Relaxed crystal structures

CaAl2O4 (P-1), relaxed in r2SCAN:
{"group": "P-1", "cell": {"a": 4.877, "b": 5.651, "c": 5.731, "alpha": 75.11, "beta": 81.02, "gamma": 89.75}, "sites": [["Ca", "2i", 0.1946, 0.7435, 0.502], ["Al", "2i", 0.7449, 0.6268, -0.0036], ["Al", "2i", 0.2555, 0.8825, 0.9813], ["O", "2i", 0.0485, 0.5788, 0.1851], ["O", "2i", 0.0488, 0.0748, 0.1903], ["O", "2i", 0.5464, 0.8258, 0.1782], ["O", "2i", 0.554, 0.3286, 0.185]]}

CaAl2O4 (P2/c), relaxed in r2SCAN:
{"group": "P2/c", "cell": {"a": 5.666, "b": 5.647, "c": 4.917, "beta": 104.86}, "sites": [["Ca", "2f", 0.5, 0.3052, 0.25], ["Al", "2e", 0, 0.1203, 0.25], ["Al", "2e", 0, 0.6272, 0.25], ["O", "4g", 0.1769, 0.1261, 0.9716], ["O", "4g", 0.1896, 0.6179, 0.9692]]}

MgAl2O4 (P2/c), relaxed in r2SCAN:
{"group": "P2/c", "cell": {"a": 5.116, "b": 5.608, "c": 4.872, "beta": 108.53}, "sites": [["Mg", "2f", 0.5, 0.3415, 0.25], ["Al", "2e", 0, 0.1168, 0.25], ["Al", "2e", 0, 0.6281, 0.25], ["O", "4g", 0.1977, 0.1332, 0.9916], ["O", "4g", 0.2192, 0.6132, 0.9791]]}
